Relaxed point defects in Bi2WO6 (Pca21)

Each is one defect in a periodic cell, named by the atoms that it adds and removes. Nearby atoms may have rearranged, and its site needn't be the most stable one. Unless it was free, the lattice is the bulk crystal's, which may come from another functional.

Sb in place of one W atom (Bi32O96SbW15, charge +1), loosely relaxed in r2SCAN:
144
Lattice="0 0 -10.9997 10.9602 0 -5.4998 0 -16.569 0" pbc="T T T"
O 10.071 -2.948 -15.448
O 9.674 -8.313 -15.043
O 9.537 -0.054 -14.978
O 9.787 -12.76 -14.936
O 9.674 -4.217 -14.672
Bi 8.34 -9.574 -13.861
Bi 8.093 -15.283 -13.8
W 5.519 -12.429 -13.649
Bi 10.833 -1.201 -13.609
O 8.072 -5.868 -13.543
W 7.999 -4.031 -13.483
O 5.076 -10.652 -13.281
O 10.546 -10.659 -13.257
O 5.916 -14.216 -13.215
O 8.642 -2.299 -13.204
O 4.186 -16.526 -12.258
O 4.08 -8.268 -12.324
O 6.832 -8.273 -12.309
O 9.551 -8.305 -12.292
O 6.937 -16.543 -12.238
O 9.659 -16.516 -12.199
O 3.945 -12.773 -12.185
O 9.414 -12.766 -12.176
O 6.693 -3.883 -12.124
O 6.749 -12.103 -11.891
O 4.009 -4.395 -11.854
O 9.458 -4.432 -11.918
Bi 5.606 -15.267 -11.051
Bi 5.37 -9.561 -11.108
Bi 10.848 -9.598 -11.089
Bi 2.874 -1.265 -11.074
Bi 0.105 -15.331 -11.019
Bi 2.627 -7.072 -11.029
Bi 8.145 -7.088 -11.02
Sb 0.11 -4.339 -10.987
Bi 8.324 -1.213 -10.971
W 2.73 -12.438 -10.903
W 8.208 -12.431 -10.89
W 10.919 -4.132 -10.924
W 5.393 -4.164 -10.753
O 0.44 -6.146 -10.58
O 2.34 -14.219 -10.472
O 3.196 -10.664 -10.525
O 8.661 -10.655 -10.518
O 5.901 -5.932 -10.5
O 10.557 -2.338 -10.5
O 7.832 -14.213 -10.436
O 5.147 -2.336 -10.445
O 6.937 -8.306 -9.558
O 9.637 -8.283 -9.571
O 6.793 -16.56 -9.488
O 4.054 -16.542 -9.506
O 9.514 -16.54 -9.479
O 1.451 -8.343 -9.528
O 4.195 -8.326 -9.549
O 1.582 -3.867 -9.528
O 1.296 -0.044 -9.5
O 4.311 -12.773 -9.436
O 9.796 -12.765 -9.437
O 7.038 -3.825 -9.358
O 9.697 -4.484 -9.209
O 1.497 -12.106 -9.147
O 6.982 -12.099 -9.138
O 4.237 -4.461 -9.127
Bi 2.613 -15.292 -8.319
Bi 8.098 -15.261 -8.294
Bi 2.896 -9.605 -8.333
Bi 8.355 -9.582 -8.328
Bi 0.099 -7.087 -8.304
Bi 5.623 -7.036 -8.315
Bi 10.852 -1.28 -8.294
Bi 5.347 -1.241 -8.294
W 0.031 -12.432 -8.149
W 5.511 -12.428 -8.148
W 8.301 -4.186 -8.105
W 2.716 -4.14 -8.132
O 5.071 -10.652 -7.782
O 10.542 -10.648 -7.791
O 7.731 -5.969 -7.797
O 2.32 -5.922 -7.78
O 0.402 -14.213 -7.7
O 5.9 -14.216 -7.71
O 3.099 -2.362 -7.748
O 8.706 -2.436 -7.621
O 6.891 -16.553 -6.753
O 4.156 -16.536 -6.751
O 1.308 -8.32 -6.795
O 4.045 -8.29 -6.793
O 6.792 -8.31 -6.815
O 9.55 -8.276 -6.819
O 1.16 -3.812 -6.754
O 1.417 -16.542 -6.737
O 3.95 -12.76 -6.676
O 9.42 -12.752 -6.684
O 9.665 -0.056 -6.695
O 6.661 -3.804 -6.629
O 9.491 -4.779 -6.491
O 1.279 -12.099 -6.4
O 6.751 -12.096 -6.399
O 3.965 -4.455 -6.407
Bi 5.571 -15.247 -5.559
Bi 5.376 -9.551 -5.585
Bi 10.84 -9.569 -5.592
Bi 2.612 -7.026 -5.598
Bi 8.128 -6.958 -5.639
Bi 0.146 -15.234 -5.511
Bi 2.859 -1.228 -5.508
Bi 8.223 -1.227 -5.511
W 2.734 -12.423 -5.393
W 8.209 -12.43 -5.4
W 5.421 -4.129 -5.384
O 0.435 -5.896 -5.051
O 2.35 -14.21 -4.96
O 7.831 -14.216 -4.972
O 3.177 -10.648 -5.018
O 8.66 -10.648 -5.027
O 5.905 -5.893 -5.005
O 5.011 -2.344 -4.951
O 6.912 -8.318 -4.064
O 1.316 -16.553 -4.001
O 4.045 -16.524 -4.005
O 6.78 -16.547 -4.022
O 1.451 -8.284 -4.04
O 4.187 -8.252 -4.044
O 1.542 -3.75 -3.971
O 4.319 -12.766 -3.939
O 6.907 -3.704 -3.856
O 1.502 -12.111 -3.641
O 6.986 -12.102 -3.643
O 4.139 -4.513 -3.615
Bi 5.635 -7.033 -2.869
Bi 2.605 -15.269 -2.78
Bi 2.875 -9.551 -2.83
Bi 0.119 -7.038 -2.817
Bi 5.334 -1.247 -2.801
W 0.035 -12.433 -2.644
W 2.692 -4.054 -2.635
O 3.2 -2.283 -2.27
O 0.402 -14.219 -2.201
O 2.118 -5.732 -2.088
O 1.348 -8.313 -1.308
O 1.172 -3.338 -1.197
O 1.434 -0.015 -1.247
O 1.278 -12.089 -0.907

Sb in place of one W atom (Bi32O96SbW15, atomic moments summing to 0.9 μB), loosely relaxed in r2SCAN:
144
Lattice="0 0 -10.9997 10.9602 0 -5.4998 0 -16.569 0" pbc="T T T"
O 10.041 -2.858 -15.518
O 9.684 -8.307 -15.035
O 9.526 -0.062 -14.979
O 9.783 -12.759 -14.923
O 9.677 -4.154 -14.723
Bi 8.348 -9.559 -13.851
Bi 8.096 -15.296 -13.801
W 5.52 -12.427 -13.64
O 8.071 -5.889 -13.574
Bi 10.812 -1.246 -13.625
W 8.003 -4.045 -13.46
O 5.069 -10.652 -13.269
O 5.922 -14.211 -13.208
O 10.55 -10.658 -13.246
O 8.618 -2.285 -13.206
O 4.189 -16.542 -12.267
O 4.079 -8.258 -12.316
O 6.834 -8.266 -12.305
O 9.551 -8.295 -12.283
O 6.937 -16.55 -12.24
O 9.659 -16.532 -12.2
O 3.953 -12.777 -12.17
O 9.421 -12.766 -12.164
O 6.682 -3.916 -12.143
O 9.481 -4.42 -11.967
O 6.757 -12.093 -11.891
O 3.996 -4.386 -11.916
Bi 5.601 -15.285 -11.055
Bi 10.849 -9.579 -11.077
Bi 5.366 -9.547 -11.102
Bi 2.881 -1.31 -11.094
Bi 0.104 -15.354 -11.016
Bi 8.137 -7.064 -11.019
Bi 2.629 -7.033 -11.037
Bi 8.319 -1.238 -10.983
W 2.732 -12.439 -10.894
W 8.21 -12.428 -10.883
Sb 0.113 -4.314 -10.936
W 10.915 -4.137 -10.896
W 5.384 -4.17 -10.739
O 0.444 -6.14 -10.578
O 2.337 -14.22 -10.466
O 3.197 -10.663 -10.518
O 8.668 -10.654 -10.507
O 5.876 -5.958 -10.513
O 5.166 -2.324 -10.473
O 10.559 -2.333 -10.496
O 7.826 -14.208 -10.431
O 6.942 -8.297 -9.552
O 9.636 -8.269 -9.564
O 4.05 -16.556 -9.513
O 6.79 -16.561 -9.492
O 9.514 -16.552 -9.479
O 1.457 -8.329 -9.521
O 4.202 -8.32 -9.537
O 1.515 -3.839 -9.483
O 1.287 -0.067 -9.502
O 4.305 -12.773 -9.422
O 9.791 -12.769 -9.424
O 9.641 -4.481 -9.257
O 6.989 -3.859 -9.348
O 4.154 -4.446 -9.206
O 1.494 -12.104 -9.144
O 6.976 -12.091 -9.138
Bi 2.604 -15.321 -8.32
Bi 8.099 -15.273 -8.296
Bi 2.894 -9.587 -8.327
Bi 8.36 -9.566 -8.317
Bi 0.112 -7.061 -8.306
Bi 5.625 -7.017 -8.317
Bi 5.341 -1.263 -8.307
Bi 10.849 -1.309 -8.3
W 0.033 -12.432 -8.14
W 5.511 -12.424 -8.142
W 8.275 -4.186 -8.095
W 2.704 -4.135 -8.084
O 5.069 -10.649 -7.773
O 10.545 -10.649 -7.783
O 7.748 -5.99 -7.792
O 2.333 -5.935 -7.765
O 0.403 -14.213 -7.697
O 5.906 -14.21 -7.706
O 8.685 -2.421 -7.657
O 3.108 -2.339 -7.746
O 6.886 -16.551 -6.761
O 4.157 -16.541 -6.756
O 1.31 -8.311 -6.786
O 4.045 -8.281 -6.783
O 6.794 -8.303 -6.809
O 9.552 -8.27 -6.809
O 1.414 -16.562 -6.737
O 3.959 -12.761 -6.662
O 9.428 -12.753 -6.671
O 1.181 -3.819 -6.72
O 9.666 -0.072 -6.692
O 6.705 -3.821 -6.632
O 9.535 -4.763 -6.522
O 4.023 -4.436 -6.458
O 1.286 -12.099 -6.398
O 6.759 -12.088 -6.398
Bi 5.567 -15.256 -5.561
Bi 10.851 -9.552 -5.585
Bi 5.378 -9.537 -5.575
Bi 2.611 -7.007 -5.593
Bi 8.132 -6.938 -5.637
Bi 0.146 -15.261 -5.509
Bi 2.871 -1.26 -5.524
Bi 8.212 -1.251 -5.518
W 2.737 -12.425 -5.385
W 8.212 -12.426 -5.392
W 5.459 -4.127 -5.367
O 2.352 -14.213 -4.957
O 7.827 -14.209 -4.963
O 3.178 -10.649 -5.007
O 8.667 -10.646 -5.018
O 0.416 -5.918 -5.049
O 5.899 -5.914 -5.018
O 5.033 -2.324 -4.985
O 6.919 -8.312 -4.061
O 1.312 -16.566 -3.997
O 4.046 -16.534 -4.012
O 6.776 -16.546 -4.024
O 1.453 -8.273 -4.032
O 4.194 -8.244 -4.035
O 4.314 -12.769 -3.924
O 1.51 -3.786 -3.926
O 6.895 -3.725 -3.87
O 4.121 -4.491 -3.681
O 1.499 -12.114 -3.638
O 6.981 -12.093 -3.641
Bi 5.658 -7.007 -2.869
Bi 2.611 -15.292 -2.779
Bi 2.878 -9.534 -2.823
Bi 0.126 -7.007 -2.811
Bi 5.34 -1.273 -2.814
W 0.036 -12.436 -2.636
W 2.717 -4.069 -2.611
O 3.194 -2.269 -2.301
O 0.405 -14.22 -2.192
O 2.149 -5.778 -2.112
O 1.349 -8.301 -1.301
O 1.201 -3.359 -1.172
O 1.438 -0.03 -1.245
O 1.285 -12.087 -0.905

Ti in place of one W atom (Bi32O96TiW15, charge -2), loosely relaxed in r2SCAN:
144
Lattice="0 0 -10.9997 10.9602 0 -5.4998 0 -16.569 0" pbc="T T T"
Ti 10.939 -4.141 -16.435
O 10.504 -2.314 -15.997
O 9.644 -8.252 -15.063
O 9.514 0 -15.006
O 9.783 -12.766 -14.927
O 9.69 -4.502 -14.615
Bi 10.812 -1.378 -13.924
Bi 8.103 -15.331 -13.778
Bi 8.337 -9.513 -13.832
W 5.502 -12.434 -13.637
W 8.244 -4.153 -13.636
O 5.043 -10.66 -13.278
O 10.532 -10.649 -13.278
O 7.763 -5.923 -13.25
O 5.889 -14.209 -13.18
O 8.637 -2.356 -13.215
O 4.031 -8.277 -12.306
O 6.769 -8.28 -12.291
O 9.495 -8.27 -12.29
O 9.656 -0.019 -12.255
O 4.182 -16.567 -12.237
O 3.925 -12.762 -12.171
O 9.412 -12.755 -12.168
O 6.922 -0.015 -12.229
O 6.698 -3.798 -12.123
O 6.747 -12.081 -11.893
O 9.477 -4.478 -11.883
O 4.026 -4.448 -11.854
Bi 5.324 -9.534 -11.08
Bi 10.837 -9.519 -11.111
Bi 8.08 -7.001 -11.087
Bi 2.534 -6.926 -11.109
Bi 2.864 -1.31 -11.062
Bi 0.128 -15.319 -11.033
Bi 5.602 -15.317 -11.026
Bi 8.359 -1.293 -11.048
W 2.714 -12.432 -10.884
W 8.197 -12.426 -10.884
W 10.939 -4.14 -10.887
W 5.485 -4.133 -10.842
O 2.33 -14.215 -10.457
O 7.811 -14.205 -10.452
O 3.166 -10.656 -10.51
O 8.654 -10.652 -10.499
O 0.468 -5.967 -10.55
O 5.906 -5.934 -10.504
O 10.557 -2.359 -10.455
O 5.09 -2.343 -10.429
O 1.441 -8.29 -9.564
O 4.184 -8.28 -9.531
O 6.916 -8.29 -9.547
O 9.66 -8.262 -9.543
O 1.31 -0.029 -9.506
O 4.048 -0.015 -9.48
O 6.788 -0.018 -9.491
O 9.524 -0.014 -9.491
O 4.3 -12.77 -9.429
O 9.781 -12.769 -9.424
O 1.597 -3.77 -9.425
O 7.038 -3.84 -9.358
O 1.488 -12.105 -9.131
O 6.964 -12.09 -9.134
O 4.258 -4.464 -9.097
O 9.716 -4.471 -9.144
Bi 0.146 -6.903 -8.477
Bi 2.618 -15.337 -8.278
Bi 8.101 -15.325 -8.271
Bi 2.855 -9.527 -8.328
Bi 8.35 -9.543 -8.342
Bi 5.613 -6.992 -8.344
Bi 5.375 -1.287 -8.275
Bi 10.837 -1.298 -8.272
W 0.021 -12.429 -8.134
W 5.499 -12.429 -8.137
W 8.299 -4.168 -8.066
W 2.764 -4.125 -8.139
O 5.046 -10.657 -7.758
O 10.531 -10.651 -7.768
O 7.765 -5.963 -7.793
O 2.309 -5.918 -7.793
O 0.403 -14.213 -7.699
O 5.893 -14.207 -7.699
O 3.164 -2.35 -7.673
O 8.608 -2.332 -7.721
O 1.304 -8.272 -6.811
O 4.038 -8.272 -6.787
O 6.779 -8.285 -6.793
O 9.519 -8.259 -6.803
O 6.927 -0.013 -6.751
O 9.664 -0.002 -6.754
O 3.924 -12.77 -6.673
O 9.409 -12.757 -6.671
O 1.175 -3.812 -6.688
O 1.458 -0.012 -6.734
O 4.186 -0.003 -6.734
O 6.637 -3.835 -6.628
O 1.261 -12.09 -6.389
O 6.744 -12.09 -6.388
O 9.417 -4.496 -6.432
O 3.961 -4.481 -6.339
Bi 0.111 -15.332 -5.558
Bi 5.354 -9.533 -5.575
Bi 10.821 -9.531 -5.582
Bi 2.593 -7 -5.599
Bi 8.09 -6.958 -5.618
Bi 8.42 -1.369 -5.56
Bi 5.629 -15.32 -5.531
Bi 2.866 -1.282 -5.535
W 2.717 -12.433 -5.385
W 8.198 -12.428 -5.384
W 5.42 -4.144 -5.34
O 7.823 -14.211 -4.955
O 3.177 -10.662 -5.007
O 8.654 -10.65 -5.013
O 0.433 -5.916 -5.011
O 5.887 -5.928 -4.987
O 2.332 -14.212 -4.946
O 5.068 -2.338 -4.946
O 4.04 -16.565 -3.988
O 1.43 -8.277 -4.047
O 4.166 -8.27 -4.048
O 6.903 -8.266 -4.038
O 1.57 -3.797 -3.956
O 1.296 -0.018 -3.986
O 6.773 -0.008 -3.975
O 4.305 -12.782 -3.928
O 7.018 -3.805 -3.905
O 1.488 -12.104 -3.629
O 6.968 -12.102 -3.635
O 4.215 -4.433 -3.58
Bi 2.611 -15.308 -2.793
Bi 2.859 -9.536 -2.823
Bi 0.129 -6.991 -2.823
Bi 5.58 -6.991 -2.828
Bi 5.345 -1.296 -2.795
W 0.021 -12.43 -2.635
W 2.689 -4.11 -2.587
O 2.343 -5.945 -2.292
O 0.405 -14.212 -2.189
O 3.174 -2.315 -2.218
O 1.296 -8.287 -1.31
O 1.253 -3.797 -1.223
O 1.441 -0.018 -1.247
O 1.258 -12.09 -0.887

Ti in place of one W atom (Bi32O96TiW15), loosely relaxed in r2SCAN:
144
Lattice="0 0 -10.9997 10.9602 0 -5.4998 0 -16.569 0" pbc="T T T"
Ti 10.679 -3.974 -16.253
O 10.65 -2.185 -16.222
O 9.506 -16.553 -15.003
O 9.684 -8.245 -15.006
O 9.77 -12.766 -14.911
O 9.709 -4.487 -14.625
Bi 8.353 -9.542 -13.852
Bi 8.078 -15.31 -13.789
Bi 10.846 -1.212 -13.78
W 5.503 -12.439 -13.629
W 8.218 -4.128 -13.615
O 5.063 -10.658 -13.259
O 10.531 -10.641 -13.268
O 7.784 -5.906 -13.256
O 5.887 -14.221 -13.19
O 8.639 -2.36 -13.186
O 4.094 -8.303 -12.3
O 6.813 -8.289 -12.281
O 9.569 -8.248 -12.28
O 6.901 -0.049 -12.25
O 3.939 -12.759 -12.155
O 4.149 -0.043 -12.236
O 9.662 -0.005 -12.246
O 9.422 -12.741 -12.149
O 6.7 -3.797 -12.136
O 6.75 -12.089 -11.89
O 4.063 -4.528 -11.907
O 9.462 -4.474 -11.866
Bi 5.396 -9.572 -11.078
Bi 2.712 -7.009 -11.127
Bi 0.106 -15.269 -11.044
Bi 5.583 -15.339 -11.036
Bi 10.822 -9.569 -11.024
Bi 8.085 -7.001 -11.045
Bi 2.792 -1.28 -11.004
Bi 8.354 -1.294 -11.019
W 2.72 -12.422 -10.879
W 8.196 -12.43 -10.875
W 10.933 -4.16 -10.876
W 5.476 -4.147 -10.851
O 7.808 -14.214 -10.467
O 3.187 -10.645 -10.501
O 8.637 -10.644 -10.483
O 5.93 -5.94 -10.493
O 2.327 -14.201 -10.445
O 5.041 -2.379 -10.434
O 10.569 -2.373 -10.416
O 4.198 -8.279 -9.559
O 1.423 -8.168 -9.555
O 9.527 -16.558 -9.505
O 1.287 -16.521 -9.473
O 4.039 -16.542 -9.483
O 6.924 -8.288 -9.528
O 9.658 -8.279 -9.528
O 6.779 -0.031 -9.502
O 4.29 -12.776 -9.412
O 9.769 -12.762 -9.407
O 1.463 -3.965 -9.403
O 7.033 -3.829 -9.385
O 4.184 -4.514 -9.152
O 1.482 -12.087 -9.136
O 6.955 -12.108 -9.128
O 9.724 -4.484 -9.091
Bi 2.892 -9.537 -8.359
Bi 2.616 -15.268 -8.282
Bi 8.086 -15.308 -8.294
Bi 8.363 -9.538 -8.308
Bi 5.621 -6.984 -8.332
Bi 5.334 -1.285 -8.295
Bi 10.831 -1.273 -8.27
W 2.708 -4.174 -8.151
W 0.02 -12.417 -8.131
W 5.492 -12.433 -8.127
Bi 0.12 -7.074 -8.145
W 8.272 -4.129 -8.08
O 5.019 -10.65 -7.776
O 10.533 -10.637 -7.756
O 7.76 -5.927 -7.766
O 3.084 -2.369 -7.77
O 8.6 -2.288 -7.778
O 0.411 -14.196 -7.681
O 5.874 -14.212 -7.681
O 2.322 -5.944 -7.678
O 9.635 -16.506 -6.782
O 1.295 -8.304 -6.763
O 4.03 -8.287 -6.784
O 6.782 -8.274 -6.789
O 9.561 -8.219 -6.774
O 1.412 -0.017 -6.752
O 3.936 -12.764 -6.653
O 9.415 -12.751 -6.65
O 1.161 -3.802 -6.67
O 6.621 -3.77 -6.692
O 4.15 -0.002 -6.741
O 6.904 -0.005 -6.749
O 1.275 -12.073 -6.391
O 6.748 -12.074 -6.39
O 3.964 -4.423 -6.361
O 9.254 -4.351 -6.314
Bi 5.355 -9.554 -5.585
Bi 10.851 -9.499 -5.552
Bi 8.053 -6.942 -5.611
Bi 2.853 -1.289 -5.554
Bi 8.384 -1.291 -5.602
Bi 0.119 -15.297 -5.523
Bi 5.593 -15.311 -5.546
Bi 2.634 -7.017 -5.539
W 2.716 -12.43 -5.377
W 8.194 -12.421 -5.374
W 5.435 -4.095 -5.392
O 0.413 -5.954 -5.071
O 7.8 -14.206 -4.951
O 3.189 -10.658 -4.992
O 8.653 -10.639 -4.994
O 5.894 -5.884 -5.016
O 5.088 -2.295 -4.992
O 2.32 -14.21 -4.949
O 1.442 -8.348 -4.055
O 4.196 -8.298 -4.039
O 6.921 -8.277 -4.047
O 1.296 -0.009 -3.99
O 4.011 -0.021 -3.982
O 6.753 -0.017 -3.97
O 4.293 -12.778 -3.908
O 1.567 -3.913 -3.931
O 7.045 -3.773 -3.918
O 1.476 -12.084 -3.636
O 6.966 -12.101 -3.63
O 4.283 -4.333 -3.601
Bi 2.61 -15.311 -2.779
Bi 2.887 -9.586 -2.836
Bi 0.184 -7.01 -2.802
Bi 5.61 -7.019 -2.83
Bi 5.365 -1.265 -2.797
W 0.017 -12.415 -2.626
W 2.767 -4.22 -2.632
O 2.513 -6.064 -2.434
O 0.412 -14.195 -2.189
O 2.865 -2.457 -2.049
O 1.349 -8.295 -1.286
O 1.426 -16.548 -1.226
O 1.191 -4.271 -1.1
O 1.275 -12.077 -0.892
O 0.724 -5.574 -0.535

Ti in place of one W atom (Bi32O96TiW15, charge +2), loosely relaxed in r2SCAN:
144
Lattice="0 0 -10.9997 10.9602 0 -5.4998 0 -16.569 0" pbc="T T T"
O 10.675 -2.258 -16.259
Ti 10.764 -4.354 -16.233
O 9.665 -8.338 -15.052
O 9.527 -0.009 -15.02
O 9.758 -12.813 -14.9
O 9.686 -4.332 -14.645
Bi 8.073 -15.281 -13.843
Bi 8.354 -9.601 -13.835
Bi 10.848 -1.182 -13.705
W 5.497 -12.44 -13.645
W 8.211 -4.065 -13.585
O 5.049 -10.664 -13.284
O 10.534 -10.689 -13.255
O 5.896 -14.237 -13.22
O 7.861 -5.864 -13.226
O 8.601 -2.265 -13.217
O 6.806 -8.29 -12.298
O 9.532 -8.323 -12.299
O 4.045 -8.229 -12.313
O 4.143 -0.01 -12.257
O 6.893 -0.023 -12.259
O 9.672 -16.557 -12.233
O 3.957 -12.784 -12.156
O 9.431 -12.805 -12.147
O 6.822 -3.74 -12.055
O 4.212 -4.501 -12.018
O 6.762 -12.109 -11.918
O 9.531 -4.308 -11.875
Bi 5.577 -15.287 -11.066
Bi 10.847 -9.584 -11.09
Bi 5.342 -9.535 -11.1
Bi 8.119 -7.035 -11.073
Bi 8.29 -1.258 -11.053
Bi 0.146 -15.27 -11.041
Bi 2.558 -7.021 -10.975
Bi 2.843 -1.268 -10.988
W 2.724 -12.442 -10.894
W 8.197 -12.449 -10.891
W 5.527 -4.138 -10.849
O 2.332 -14.243 -10.466
O 7.787 -14.24 -10.462
O 3.164 -10.672 -10.515
O 8.662 -10.683 -10.512
O 0.387 -6.046 -10.518
O 6.002 -5.902 -10.473
O 5.056 -2.359 -10.449
O 10.657 -2.329 -10.236
O 6.919 -8.323 -9.56
O 1.311 -16.558 -9.489
O 4.048 -16.551 -9.496
O 9.502 -16.52 -9.499
O 1.441 -8.336 -9.521
O 4.166 -8.294 -9.546
O 9.66 -8.324 -9.542
O 1.571 -3.81 -9.528
O 6.777 -0.009 -9.525
O 4.273 -12.786 -9.406
O 9.752 -12.815 -9.408
O 7.057 -3.751 -9.316
O 1.468 -12.138 -9.153
O 6.95 -12.135 -9.151
O 4.2 -4.506 -9.218
O 9.731 -4.488 -9.146
Bi 2.634 -15.279 -8.302
Bi 8.029 -15.233 -8.335
Bi 2.882 -9.592 -8.32
Bi 8.328 -9.61 -8.348
Bi 0.1 -7.054 -8.332
Bi 5.627 -7.033 -8.333
Bi 5.351 -1.297 -8.321
Bi 10.735 -1.194 -8.266
W 2.735 -4.145 -8.218
W 0.021 -12.46 -8.132
W 5.491 -12.441 -8.136
W 8.319 -4.187 -8.085
O 5.062 -10.667 -7.774
O 10.527 -10.688 -7.769
O 2.268 -5.9 -7.8
O 7.774 -5.941 -7.826
O 3.167 -2.372 -7.753
O 0.412 -14.251 -7.684
O 5.879 -14.249 -7.711
O 8.821 -2.311 -7.716
O 9.67 -16.561 -6.767
O 1.311 -8.314 -6.797
O 4.048 -8.296 -6.797
O 6.803 -8.324 -6.807
O 9.555 -8.318 -6.832
O 1.403 -0.041 -6.76
O 4.169 -0.026 -6.752
O 6.916 -0.016 -6.75
O 1.217 -3.738 -6.683
O 3.962 -12.783 -6.647
O 9.435 -12.807 -6.648
O 6.77 -3.703 -6.613
O 4.103 -4.523 -6.492
O 1.286 -12.131 -6.407
O 6.767 -12.121 -6.417
O 9.439 -4.569 -6.418
Bi 0.135 -15.27 -5.554
Bi 5.568 -15.304 -5.571
Bi 5.36 -9.562 -5.576
Bi 10.841 -9.6 -5.591
Bi 2.618 -7.021 -5.616
Bi 8.117 -7.045 -5.59
Bi 2.879 -1.344 -5.575
Bi 8.298 -1.254 -5.57
W 2.727 -12.452 -5.378
W 8.204 -12.458 -5.388
W 5.497 -4.176 -5.424
W 0.04 -4.123 -5.37
O 0.416 -5.893 -5.093
O 6.026 -5.931 -5.09
O 2.334 -14.261 -4.964
O 7.8 -14.247 -4.956
O 3.167 -10.676 -5.012
O 8.679 -10.687 -5.02
O 4.967 -2.455 -4.888
O 4.193 -8.262 -4.057
O 6.943 -8.318 -4.056
O 1.458 -8.237 -4.019
O 1.66 -3.836 -3.994
O 4.017 -0.032 -4.002
O 6.767 -0.043 -4.017
O 4.276 -12.797 -3.911
O 1.26 -0.082 -3.949
O 6.972 -3.784 -3.842
O 1.467 -12.136 -3.661
O 6.951 -12.117 -3.661
O 4.235 -4.767 -3.704
Bi 2.616 -15.331 -2.79
Bi 2.88 -9.526 -2.829
Bi 0.052 -7.071 -2.78
Bi 5.648 -7.029 -2.837
Bi 5.37 -1.257 -2.784
W 2.866 -4.154 -2.705
W 0.019 -12.462 -2.643
O 0.422 -14.241 -2.194
O 3.044 -2.432 -2.152
O 1.938 -5.459 -1.869
O 1.319 -8.269 -1.293
O 1.384 -0.056 -1.276
O 1.281 -12.116 -0.912
O 0.54 -2.661 -0.835

Ti in place of one W atom (Bi32O96TiW15, charge -1, atomic moments summing to 0.9 μB), loosely relaxed in r2SCAN:
144
Lattice="0 0 -10.9997 10.9602 0 -5.4998 0 -16.569 0" pbc="T T T"
Ti 10.944 -4.139 -16.426
O 10.491 -2.311 -16.008
O 9.648 -8.248 -15.064
O 9.515 -16.562 -15.004
O 9.781 -12.767 -14.923
O 9.694 -4.504 -14.626
Bi 10.814 -1.36 -13.893
Bi 8.101 -15.32 -13.774
Bi 8.341 -9.518 -13.833
W 5.502 -12.43 -13.635
W 8.248 -4.152 -13.64
O 5.037 -10.656 -13.272
O 10.53 -10.648 -13.275
O 7.763 -5.922 -13.257
O 5.894 -14.205 -13.18
O 8.643 -2.359 -13.217
O 4.022 -8.27 -12.301
O 6.765 -8.285 -12.296
O 9.498 -8.268 -12.294
O 9.655 -0.016 -12.256
O 4.183 -16.565 -12.239
O 3.927 -12.762 -12.167
O 9.412 -12.756 -12.165
O 6.92 -0.014 -12.234
O 6.694 -3.796 -12.129
O 6.747 -12.076 -11.891
O 4.023 -4.459 -11.861
O 9.48 -4.483 -11.888
Bi 5.326 -9.536 -11.079
Bi 10.834 -9.524 -11.112
Bi 2.535 -6.961 -11.111
Bi 8.079 -7.003 -11.089
Bi 2.869 -1.301 -11.052
Bi 8.356 -1.294 -11.05
Bi 0.135 -15.303 -11.035
Bi 5.602 -15.311 -11.028
W 2.715 -12.431 -10.883
W 8.197 -12.425 -10.882
W 10.938 -4.142 -10.889
W 5.481 -4.133 -10.85
O 0.484 -5.969 -10.562
O 2.327 -14.214 -10.456
O 3.172 -10.655 -10.507
O 8.656 -10.651 -10.498
O 5.912 -5.929 -10.502
O 7.808 -14.204 -10.449
O 10.555 -2.362 -10.448
O 5.085 -2.346 -10.432
O 1.44 -8.293 -9.565
O 4.17 -8.265 -9.543
O 6.909 -8.295 -9.549
O 9.655 -8.265 -9.544
O 1.306 -0.03 -9.508
O 4.045 -0.012 -9.483
O 6.787 -0.017 -9.491
O 9.522 -0.015 -9.491
O 4.299 -12.774 -9.425
O 9.78 -12.771 -9.421
O 1.586 -3.77 -9.423
O 7.036 -3.83 -9.363
O 1.487 -12.102 -9.131
O 6.961 -12.088 -9.134
O 4.248 -4.467 -9.107
O 9.707 -4.476 -9.146
Bi 0.148 -6.92 -8.442
Bi 2.616 -15.331 -8.279
Bi 8.101 -15.317 -8.282
Bi 2.856 -9.535 -8.327
Bi 8.346 -9.549 -8.343
Bi 5.612 -6.993 -8.343
Bi 5.37 -1.291 -8.282
Bi 10.846 -1.29 -8.277
W 0.021 -12.429 -8.133
W 5.499 -12.43 -8.135
W 8.287 -4.175 -8.078
W 2.761 -4.125 -8.14
O 5.042 -10.656 -7.758
O 10.525 -10.651 -7.767
O 7.768 -5.962 -7.79
O 2.305 -5.917 -7.792
O 0.405 -14.212 -7.694
O 5.898 -14.207 -7.695
O 3.163 -2.351 -7.677
O 8.612 -2.345 -7.694
O 9.667 -16.564 -6.755
O 1.302 -8.275 -6.814
O 4.039 -8.272 -6.792
O 6.777 -8.289 -6.794
O 9.518 -8.261 -6.802
O 3.927 -12.772 -6.668
O 9.411 -12.76 -6.667
O 1.178 -3.81 -6.685
O 1.457 -0.012 -6.736
O 4.188 -0.001 -6.737
O 6.934 -0.014 -6.746
O 6.644 -3.836 -6.633
O 1.263 -12.087 -6.389
O 6.745 -12.086 -6.389
O 9.432 -4.498 -6.43
O 3.97 -4.485 -6.349
Bi 0.113 -15.328 -5.558
Bi 5.352 -9.54 -5.58
Bi 10.813 -9.546 -5.584
Bi 2.594 -6.999 -5.601
Bi 8.083 -6.973 -5.609
Bi 8.413 -1.334 -5.553
Bi 5.624 -15.314 -5.531
Bi 2.867 -1.282 -5.537
W 2.717 -12.433 -5.384
W 8.198 -12.427 -5.383
W 5.425 -4.145 -5.348
O 3.178 -10.659 -5.005
O 8.656 -10.648 -5.011
O 0.433 -5.917 -5.008
O 5.894 -5.928 -4.987
O 2.326 -14.21 -4.944
O 7.816 -14.208 -4.95
O 5.066 -2.345 -4.943
O 4.043 -16.56 -3.99
O 1.431 -8.281 -4.05
O 4.171 -8.269 -4.045
O 6.909 -8.271 -4.041
O 1.571 -3.8 -3.951
O 1.299 -0.016 -3.985
O 6.778 -0.012 -3.98
O 4.304 -12.781 -3.925
O 7.025 -3.801 -3.911
O 1.487 -12.097 -3.628
O 6.966 -12.094 -3.634
O 4.218 -4.445 -3.587
Bi 2.614 -15.302 -2.792
Bi 2.859 -9.542 -2.836
Bi 0.121 -7.002 -2.832
Bi 5.589 -6.987 -2.835
Bi 5.345 -1.291 -2.793
W 0.02 -12.429 -2.633
W 2.702 -4.112 -2.596
O 2.336 -5.941 -2.276
O 0.41 -14.21 -2.189
O 3.177 -2.322 -2.217
O 1.292 -8.3 -1.313
O 1.256 -3.8 -1.214
O 1.441 -0.016 -1.247
O 1.261 -12.086 -0.887
